Relaxed surfaces of Ca2AuN (Cmcm)

Miller indices refer to the conventional cell with roughly a = 3.6 Å, b = 18.1 Å, c = 4.9 Å. A slab's termination, or an adsorbate's site, needn't be the most stable one. Unless it was free, the lattice is the bulk crystal's, which may come from another functional.

A (010) slab (2 Au, 4 Ca and 2 N atoms), relaxed in RPBE:
8
Lattice="3.6025 0 0 0 5.0232 0 0 0 22.7724" pbc="T T F"
Au 0 1.256 7.613
Ca 1.801 3.767 8.754
N 0 3.767 10.344
Ca 0 1.256 10.752
Ca 1.801 3.767 12.02
N 1.801 1.256 12.429
Ca 0 1.256 14.018
Au 1.801 3.767 15.159

A (010) slab (4 Au, 8 Ca and 4 N atoms), relaxed in RPBE with the first 8 atoms held:
16
Lattice="3.6025 5.0232 0 -3.6025 5.0232 0 0 0 22.7724" pbc="T T F"
Au 0 1.256 6.363
Au 0 6.279 6.363
Ca -1.801 3.767 7.504
Ca 1.801 3.767 7.504
N 0 3.767 9.094
N 0 8.791 9.094
Ca 0 1.256 9.502
Ca 0 6.279 9.502
Ca -1.788 3.767 10.772
Ca 1.788 3.767 10.772
N -1.801 6.279 11.179
N 1.801 6.279 11.179
Ca 0 1.211 12.768
Ca 0 6.324 12.768
Au -1.621 3.767 13.907
Au 1.621 3.767 13.907

A (150) slab (10 Au, 20 Ca and 10 N atoms), relaxed in r2SCAN:
40
Lattice="4.912 0 0 0 12.6384 0 0 0 26.1584" pbc="T T F"
Ca 1.228 0.82 7.627
Au 1.228 5.359 7.755
N 1.228 11.135 8.011
N 3.684 1.248 8.078
Ca 3.684 3.517 8.143
Ca 1.228 8.772 8.11
Ca 3.684 11.484 8.1
Au 3.684 6.806 8.243
Au 1.228 3.047 10.1
Ca 1.228 11.077 10.33
N 1.228 8.618 10.442
Ca 3.684 1.061 10.455
Ca 1.228 6.24 10.625
N 3.684 11.363 10.599
Ca 3.684 8.953 10.701
Au 3.684 4.136 11.161
Au 1.228 0.569 12.731
Ca 1.228 8.597 12.847
N 1.228 6.195 13.015
Ca 3.684 11.279 12.982
N 3.684 8.903 13.144
Ca 1.228 3.818 13.176
Ca 3.684 6.501 13.311
Au 3.684 1.89 13.428
Au 1.228 10.962 14.998
Ca 1.228 6.145 15.457
Ca 3.684 8.858 15.533
N 1.228 3.735 15.56
Ca 1.228 1.398 15.704
N 3.684 6.48 15.717
Ca 3.684 4.021 15.828
Au 3.684 12.05 16.058
Au 1.228 8.292 17.915
Ca 3.684 6.325 18.048
Ca 1.228 11.581 18.016
N 1.228 1.212 18.08
Ca 1.228 3.614 18.059
N 3.684 3.963 18.148
Au 3.684 9.739 18.403
Ca 3.684 1.639 18.531

A (001) slab (6 Au, 12 Ca and 6 N atoms), relaxed in r2SCAN:
24
Lattice="3.5261 0 0 -1.763 9.0566 0 0 0 27.3001" pbc="T T F"
Ca 0 1.864 7.517
Ca 0 5.003 7.52
Au 0 8.214 7.532
N 1.763 3.426 7.632
N 0 5.544 9.896
Ca 1.763 7.155 9.911
Au 1.763 0.735 9.978
Ca 1.763 3.892 9.994
Ca 0 1.888 12.432
N 1.763 3.514 12.434
Ca 0 5.15 12.422
Au 0 8.319 12.419
Au 1.763 0.738 14.881
Ca 1.763 3.906 14.878
N 0 5.543 14.866
Ca 1.763 7.168 14.868
Ca 0 5.165 17.306
Au 0 8.322 17.322
Ca 0 1.901 17.389
N 1.763 3.512 17.404
N 0 5.631 19.668
Au 1.763 0.843 19.768
Ca 1.763 4.054 19.78
Ca 1.763 7.193 19.783

A (010) slab (4 Au, 8 Ca and 4 N atoms), relaxed in r2SCAN:
16
Lattice="3.5261 0 0 0 4.912 0 0 0 31.6546" pbc="T T F"
Au 0 1.228 7.629
Ca 1.763 3.684 8.673
N 0 3.684 10.252
Ca 0 1.228 10.671
Ca 1.763 3.684 11.908
N 1.763 1.228 12.323
Ca 0 1.228 13.932
Au 1.763 3.684 15.09
Au 1.763 1.228 16.565
Ca 0 3.684 17.723
N 1.763 3.684 19.332
Ca 1.763 1.228 19.746
Ca 0 3.684 20.984
N 0 1.228 21.402
Ca 1.763 1.228 22.982
Au 0 3.684 24.025

A (041) slab (8 Au, 16 Ca and 8 N atoms), relaxed in r2SCAN:
32
Lattice="3.5261 0 0 -1.763 13.3617 0 0 0 27.5734" pbc="T T F"
Ca 0 2.471 7.637
Ca 1.763 5.837 7.882
Au 0 8.297 8.512
N 1.763 1.536 8.782
N 0 4.602 8.757
Au 0 11.039 9.128
Ca 0 0.216 9.751
Ca 1.763 3.507 10.118
Ca 0 6.217 10.861
Ca 1.763 9.369 11.006
Au 0 11.961 11.841
N 1.763 5.079 11.99
N 0 8.267 12.203
Au 1.763 1.366 12.41
Ca 0 3.981 13.231
Ca 1.763 7.167 13.418
Ca 0 9.806 14.155
Ca 1.763 12.992 14.342
Au 1.763 2.246 15.163
N 1.763 8.706 15.37
N 0 11.894 15.583
Au 1.763 5.012 15.732
Ca 0 7.604 16.567
Ca 1.763 10.757 16.712
Ca 1.763 0.104 17.456
Ca 0 3.396 17.822
Au 1.763 5.934 18.446
N 1.763 2.075 18.792
N 1.763 12.371 18.817
Au 1.763 8.677 19.061
Ca 0 11.136 19.691
Ca 0 1.14 19.936

A (021) slab (6 Au, 12 Ca and 6 N atoms), relaxed in r2SCAN:
24
Lattice="3.5261 0 0 -1.763 10.3029 0 0 0 26.5195" pbc="T T F"
Au 0 6.734 7.502
Ca 0 1.451 7.67
N 1.763 0.18 8.436
Ca 1.763 4.62 8.85
Ca 1.763 8.931 8.935
N 0 3.117 9.395
Ca 1.763 1.68 10.318
Au 0 6.725 10.448
Au 0 9.188 11.818
Ca 0 3.956 11.895
N 1.763 2.526 12.62
Ca 1.763 6.89 13.099
Ca 0 1.071 13.42
N 0 5.435 13.899
Ca 1.763 4.005 14.625
Au 0 9.075 14.702
Au 1.763 1.236 16.071
Ca 0 6.281 16.202
N 1.763 4.844 17.125
Ca 1.763 9.333 17.584
Ca 0 3.341 17.669
N 0 7.781 18.084
Ca 1.763 6.51 18.849
Au 1.763 1.227 19.017

A (011) slab (10 Au, 20 Ca and 10 N atoms), relaxed in r2SCAN:
40
Lattice="3.5261 0 0 0 18.7674 0 0 0 27.1926" pbc="T T F"
Ca 0 4.353 7.607
N 1.763 2.935 8.108
Ca 0 1.375 8.479
Au 0 9.621 8.606
Au 1.763 17.65 9.159
Ca 1.763 7.252 9.414
N 0 5.65 9.609
Ca 1.763 14.602 9.908
Ca 1.763 4.081 10.248
N 0 13.131 10.388
Ca 1.763 11.539 10.467
Au 1.763 1.038 11.135
Au 0 8.965 11.438
Ca 0 17.255 11.734
N 1.763 15.7 12.102
Ca 0 5.951 12.265
Ca 0 14.102 12.576
N 1.763 4.397 12.654
Ca 0 2.793 13.136
Au 0 11.05 13.316
Au 1.763 0.262 13.877
Ca 1.763 8.519 14.056
N 0 6.915 14.538
Ca 1.763 15.978 14.617
Ca 1.763 5.361 14.927
N 0 14.38 15.09
Ca 1.763 12.825 15.458
Au 1.763 2.347 15.755
Au 0 10.274 16.058
Ca 0 18.54 16.726
N 1.763 16.949 16.804
Ca 0 7.231 16.945
Ca 0 15.478 17.285
N 1.763 5.663 17.584
Ca 0 4.06 17.778
Au 0 12.429 18.034
Au 1.763 1.692 18.586
Ca 1.763 9.938 18.713
N 0 8.377 19.084
Ca 1.763 6.959 19.585

A (151) slab (10 Au, 20 Ca and 10 N atoms), relaxed in r2SCAN:
40
Lattice="6.0466 0 0 -0.906 11.5457 0 0 0 25.2269" pbc="T T F"
Ca 3.952 10.408 7.63
Ca 2.354 6.324 7.725
N 3.333 8.366 7.973
Au 1.036 11.336 8.292
Au 5.895 1.663 8.367
Ca 5.153 7.108 8.52
Ca 3.081 2.852 8.748
N 3.987 5.032 8.675
N 1.042 6.56 9.732
Ca 1.987 8.766 9.805
Ca 0.007 4.37 9.889
Au 3.995 0.163 10.265
Au 4.99 9.586 10.563
Ca 3.029 5.387 10.744
N 2.026 3.16 10.837
Ca 1.028 0.983 11.041
Ca 0.059 6.897 11.957
N 5.06 4.8 12.083
Ca 4.034 2.641 12.246
Au 3.186 7.979 12.579
Au 0.927 9.783 12.648
Ca 0.984 3.575 12.981
N -0.041 1.416 13.144
Ca 4.054 10.865 13.27
Ca 3.99 5.233 14.186
N 2.993 3.056 14.39
Ca 1.99 0.829 14.482
Au 5.169 8.176 14.664
Au 1.023 6.052 14.962
Ca 5.011 1.846 15.338
Ca 2.125 8.996 15.422
N 3.071 11.202 15.495
Ca 1.937 3.363 16.479
N 1.031 1.184 16.552
Ca 5.006 10.653 16.707
Au 5.17 4.553 16.86
Au 3.076 6.425 16.935
N 0.779 9.396 17.253
Ca 1.759 11.438 17.502
Ca 0.161 7.354 17.597

A (151) slab (16 Au, 32 Ca and 16 N atoms), relaxed in r2SCAN:
64
Lattice="6.0466 0 0 -0.906 11.5457 0 0 0 31.9676" pbc="T T F"
Ca 3.903 10.399 7.598
Ca 2.363 6.324 7.754
N 3.344 8.354 7.997
Au 5.899 1.656 8.343
Au 1 11.265 8.318
Ca 5.188 7.115 8.481
Ca 3.093 2.857 8.738
N 4.004 5.038 8.691
N 1.043 6.563 9.75
Ca 0.009 4.375 9.891
Ca 2.062 8.739 9.88
Au 4.013 0.177 10.223
Au 5.111 9.668 10.441
N 2.035 3.16 10.814
Ca 3.023 5.374 10.772
Ca 1.05 0.992 11.032
Ca -0.028 6.917 11.93
N 5.072 4.791 12.106
Ca 4.05 2.631 12.222
Au 0.873 9.758 12.701
Au 2.956 7.769 12.822
Ca 1.015 3.584 12.957
N -0.025 1.408 13.11
Ca 4.018 10.81 13.198
Ca 4.072 5.167 14.277
N 3.002 3.027 14.355
Ca 1.951 0.837 14.486
Au 5.102 8.165 14.679
Au 1.103 6.153 14.854
Ca 4.979 1.806 15.247
N 3.052 11.181 15.346
Ca 2.066 9.028 15.524
Ca 1.925 3.404 16.444
N 0.938 1.251 16.621
Ca 5.058 10.626 16.721
Au 2.887 6.279 17.113
Au 4.935 4.267 17.288
Ca 2.945 0.048 17.482
N 0.989 9.405 17.613
Ca -0.082 7.264 17.691
Ca -0.028 1.621 18.769
N 4.016 11.023 18.857
Ca 2.976 8.847 19.011
Au 1.035 4.662 19.146
Au 3.117 2.674 19.267
Ca -0.06 9.8 19.746
N 4.965 7.641 19.862
Ca 4.018 5.514 20.038
Ca 2.941 11.44 20.935
Ca 0.968 7.057 21.196
N 1.955 9.271 21.154
Au 4.926 2.764 21.527
Au 0.883 0.709 21.745
Ca 1.929 3.692 22.087
Ca 3.981 8.056 22.076
N 2.947 5.868 22.217
Ca 0.898 9.575 23.229
N -0.013 7.393 23.277
Ca 4.849 5.317 23.486
Au 2.99 1.166 23.65
Au 4.138 10.776 23.625
N 0.647 4.077 23.971
Ca 1.627 6.108 24.214
Ca 0.088 2.033 24.37

A (031) slab (12 Au, 24 Ca and 12 N atoms), relaxed in r2SCAN:
48
Lattice="3.5261 0 0 0 23.3504 0 0 0 27.2239" pbc="T T F"
Ca 0 3.064 7.626
Ca 1.763 6.373 8.346
Au 1.763 21.461 8.391
N 1.763 1.965 8.629
N 0 5.019 9.033
Au 0 8.725 9.337
Ca 0 0.526 9.394
Ca 1.763 16.345 9.522
Ca 0 19.653 10.117
Ca 1.763 3.748 10.224
Au 0 11.35 10.351
N 0 15.251 10.499
N 1.763 18.295 10.947
Ca 0 6.333 11.338
Ca 1.763 13.807 11.3
Au 1.763 22.01 11.294
Ca 1.763 9.444 11.956
Ca 0 17.029 12.098
Au 1.763 1.329 12.189
N 1.763 5.06 12.296
N 0 8.164 12.996
Au 0 11.91 13.163
Ca 1.763 19.552 13.225
Ca 0 3.782 13.364
Ca 0 22.668 13.859
Ca 1.763 6.899 13.999
Au 0 14.54 14.061
N 0 18.287 14.227
N 1.763 21.391 14.928
Au 1.763 1.771 15.035
Ca 0 9.421 15.126
Ca 1.763 17.006 15.268
Au 1.763 4.44 15.93
Ca 1.763 12.643 15.923
Ca 0 20.117 15.886
N 1.763 8.156 16.277
N 0 11.199 16.725
Au 0 15.1 16.873
Ca 1.763 22.703 17
Ca 0 6.798 17.107
Ca 1.763 10.105 17.702
Ca 0 2.574 17.83
Au 0 17.725 17.887
N 0 21.431 18.191
N 1.763 1.135 18.595
Au 1.763 4.99 18.833
Ca 1.763 20.078 18.878
Ca 0 0.036 19.598

A (051) slab (14 Au, 28 Ca and 14 N atoms), relaxed in r2SCAN:
56
Lattice="3.5261 0 0 0 30.517 0 0 0 26.5577" pbc="T T F"
Ca 0 6.719 7.721
Ca 1.763 3.39 7.845
Au 1.763 9.23 8.16
N 1.763 5.654 8.749
N 0 2.601 9.087
Ca 1.763 24.04 9.145
Ca 0 20.657 9.22
Au 0 26.554 9.547
Au 0 29.335 9.891
N 0 22.9 10.139
Ca 1.763 1.402 10.225
Ca 0 4.677 10.229
N 1.763 19.848 10.444
Ca 0 10.612 10.485
Ca 1.763 7.43 10.68
Au 1.763 13.217 10.947
Au 1.763 16.031 11.239
Ca 0 18.631 11.566
Ca 1.763 21.929 11.591
N 1.763 9.627 11.741
N 0 6.442 11.928
Ca 1.763 27.881 11.911
Ca 0 24.704 12.062
Au 0 0.043 12.493
Au 0 2.813 12.728
Ca 0 8.667 13.097
N 0 26.889 13.246
Ca 1.763 5.495 13.298
Ca 0 14.585 13.26
N 1.763 23.708 13.312
Ca 1.763 11.413 13.461
Au 1.763 17.267 13.829
Au 1.763 20.037 14.065
Ca 1.763 25.893 14.495
N 1.763 13.637 14.629
Ca 0 22.715 14.647
N 0 10.453 14.817
Ca 1.763 1.448 14.992
Ca 0 28.668 14.966
Au 0 4.049 15.319
Au 0 6.862 15.61
Ca 0 12.65 15.878
N 0 0.232 16.114
Ca 1.763 9.468 16.072
Ca 1.763 15.403 16.329
Ca 0 18.678 16.332
N 1.763 27.696 16.419
Au 1.763 21.262 16.667
Au 1.763 24.043 17.011
Ca 1.763 29.94 17.338
Ca 0 26.557 17.412
N 1.763 17.479 17.471
N 0 14.426 17.809
Au 0 10.85 18.398
Ca 0 16.69 18.713
Ca 1.763 13.361 18.837

A (011) slab (10 Au, 20 Ca and 10 N atoms), relaxed in r2SCAN:
40
Lattice="3.5261 0 0 0 18.7674 0 0 0 27.259" pbc="T T F"
Au 0 8.364 7.538
Ca 1.763 5.916 8.218
N 0 4.435 8.762
Ca 1.763 13.21 8.755
Ca 1.763 2.906 9.06
N 0 11.813 9.243
Ca 1.763 10.179 9.413
Au 1.763 18.615 9.883
Au 0 7.674 10.338
Ca 0 16.073 10.628
N 1.763 14.5 10.789
Ca 0 4.652 11.143
Ca 0 12.874 11.389
N 1.763 3.039 11.502
Ca 0 1.489 11.924
Au 0 9.757 12.237
Au 1.763 17.718 12.68
Ca 1.763 7.224 12.995
N 0 5.609 13.454
Ca 1.763 14.725 13.458
Ca 1.763 4.042 13.801
N 0 13.158 13.805
Ca 1.763 11.544 14.264
Au 1.763 1.05 14.579
Au 0 9.01 15.022
Ca 0 17.279 15.335
N 1.763 15.729 15.757
Ca 0 5.894 15.87
Ca 0 14.115 16.116
N 1.763 4.267 16.47
Ca 0 2.695 16.631
Au 0 11.094 16.921
Au 1.763 0.153 17.376
Ca 1.763 8.588 17.846
N 0 6.954 18.016
Ca 1.763 15.861 18.199
Ca 1.763 5.557 18.504
N 0 14.333 18.497
Ca 1.763 12.851 19.041
Au 0 10.403 19.721

A (192) slab (16 Au, 32 Ca and 16 N atoms), relaxed in r2SCAN:
64
Lattice="8.5943 0 0 -4.1682 12.8167 0 0 0 26.5672" pbc="T T F"
Ca 3.905 10.152 7.667
Ca 3.918 6.416 8.294
Au 6.202 4.51 8.425
N -3.328 11.779 8.499
Ca 1.972 0.828 8.649
Au -0.649 2.342 8.579
N 5.054 8.345 8.676
Ca 1.006 8.451 8.948
Ca -1.979 10.047 9.085
Au 3.683 3.399 9.41
N 2.309 10.273 9.371
Ca 0.809 4.763 9.706
N 2.221 6.716 9.908
Ca 3.479 12.302 9.862
Au 4.794 0.86 10.048
Ca -2.02 7.006 10.232
Ca 3.729 8.711 10.556
N -0.56 8.873 10.632
Au 0.608 1.91 11.145
Ca 0.782 10.79 11.11
Ca 6.481 3.384 11.151
N -0.611 5.293 11.489
Au -2.329 12.18 11.463
Ca 3.663 5.59 11.744
Ca 0.826 7.177 11.882
N 5.12 7.457 12.128
Ca 3.489 2.047 12.52
Au 6.178 0.419 12.566
Ca -1.998 9.282 12.58
Au 3.677 10.908 12.816
N 5.001 3.886 12.948
Ca 0.741 4.2 13.265
Ca 6.493 5.765 13.302
N 2.232 6.079 13.62
Au -0.612 11.873 13.751
Ca 0.637 0.683 13.987
Ca 3.745 7.918 14.047
Au 1.055 9.546 14.001
N 2.113 2.507 14.439
Ca 6.408 2.787 14.686
Ca 3.571 4.375 14.823
N -0.75 4.672 15.078
Au -3.2 10.602 15.104
Ca 0.753 6.581 15.417
Au -1.969 8.054 15.422
Ca 2.283 11.992 15.458
N 7.793 1.092 15.935
Ca 3.504 1.253 16.011
Ca 0.659 2.959 16.335
Au 2.439 9.105 16.52
N 5.013 3.249 16.659
Ca -0.413 10.479 16.705
Ca 6.424 5.202 16.862
Au 3.55 6.566 17.157
N 0.757 12.509 17.196
Ca -3.55 12.734 17.482
Ca 6.228 1.514 17.619
N 2.18 1.619 17.891
Ca 5.262 9.137 17.919
Au -0.712 7.622 17.988
Au 1.032 5.454 18.143
N -2.201 11.003 18.069
Ca 3.316 3.548 18.273
Ca -0.839 12.629 18.9

A (0 12 1) slab (16 Au, 32 Ca and 16 N atoms), relaxed in r2SCAN:
64
Lattice="3.5261 0 0 -1.763 30.8323 0 0 0 30.1993" pbc="T T F"
Au 0 1.34 7.683
Ca 0 29.651 8.05
Au 0 5.947 9.161
Ca 1.763 26.523 9.206
N 1.763 28.952 9.353
Ca 1.763 3.358 9.481
Ca 0 0.416 10.637
Au 0 10.58 10.552
N 0 26.156 10.634
Ca 1.763 7.965 10.903
N 0 2.83 10.951
Ca 0 28.486 11.067
Au 0 15.261 11.91
Ca 0 5.057 12.112
Ca 1.763 25.33 12.063
N 0 30.697 12.125
Ca 1.763 12.632 12.247
N 0 7.5 12.404
Ca 1.763 2.352 12.565
Au 0 22.761 12.576
Au 0 19.999 13.213
Ca 0 9.728 13.494
Ca 1.763 17.343 13.591
N 1.763 4.549 13.655
Ca 1.763 30.213 13.719
N 0 12.188 13.76
Ca 1.763 7.029 14.017
Au 0 27.503 14.021
Au 0 24.742 14.637
Ca 0 14.418 14.836
Ca 1.763 22.022 14.968
N 1.763 9.258 15.077
N 0 16.879 15.122
Ca 0 4.115 15.231
Ca 1.763 11.719 15.363
Au 1.763 1.395 15.562
Ca 0 19.108 16.182
Au 0 29.466 16.178
N 1.763 13.949 16.439
N 0 21.588 16.545
Ca 1.763 26.756 16.481
Ca 0 8.794 16.609
Ca 1.763 16.409 16.705
Au 1.763 6.138 16.986
Au 1.763 3.376 17.623
Ca 0 23.785 17.635
N 1.763 18.637 17.796
Ca 0 13.505 17.952
Ca 0 0.807 18.136
Ca 1.763 21.08 18.087
N 0 26.273 18.074
Au 1.763 10.876 18.29
Ca 0 28.483 19.132
N 1.763 23.307 19.248
Ca 0 18.172 19.296
Au 1.763 15.557 19.647
Ca 1.763 25.721 19.562
N 0 30.813 19.565
Ca 0 22.779 20.718
N 1.763 28.017 20.846
Au 1.763 20.19 21.038
Ca 1.763 30.447 20.994
Ca 0 27.319 22.15
Au 1.763 24.797 22.516
